Relaxed crystal structures

Zr2GeH (I4/mcm), relaxed in r2SCAN:
{"group": "I4/mcm", "cell": {"a": 6.65, "c": 5.613}, "sites": [["Zr", "8h", 0.1616, 0.6616, 0], ["Ge", "4a", 0, 0, 0.25], ["H", "4b", 0, 0.5, 0.25]]}

Mo4CrGeB2 (I4/mcm), relaxed in r2SCAN:
{"group": "I4/mcm", "cell": {"a": 5.969, "c": 11.124}, "sites": [["Cr", "4c", 0, 0, 0], ["Mo", "16l", 0.1643, 0.6643, 0.1352], ["Ge", "4a", 0, 0, 0.25], ["B", "8h", 0.3743, 0.8743, 0]]}

Mo4CrGeB2 (I4/mcm), no spin, relaxed in r2SCAN:
{"group": "I4/mcm", "cell": {"a": 5.943, "c": 11.147}, "sites": [["Cr", "4c", 0, 0, 0], ["Mo", "16l", 0.1662, 0.6662, 0.134], ["Ge", "4a", 0, 0, 0.25], ["B", "8h", 0.3757, 0.8757, 0]]}

VCr4GeB2 (I4/mcm), relaxed in r2SCAN:
{"group": "I4/mcm", "cell": {"a": 5.668, "c": 10.634}, "sites": [["V", "4c", 0, 0, 0], ["Cr", "16l", 0.169, 0.669, 0.1327], ["Ge", "4a", 0, 0, 0.25], ["B", "8h", 0.3844, 0.8844, 0]]}

Mo5GeB2H (I4/mcm), relaxed in r2SCAN:
{"group": "I4/mcm", "cell": {"a": 6.08, "c": 11.34}, "sites": [["Mo", "4c", 0, 0, 0], ["Mo", "16l", 0.1648, 0.6648, 0.1341], ["Ge", "4a", 0, 0, 0.25], ["B", "8h", 0.3804, 0.8804, 0], ["H", "4b", 0, 0.5, 0.25]]}
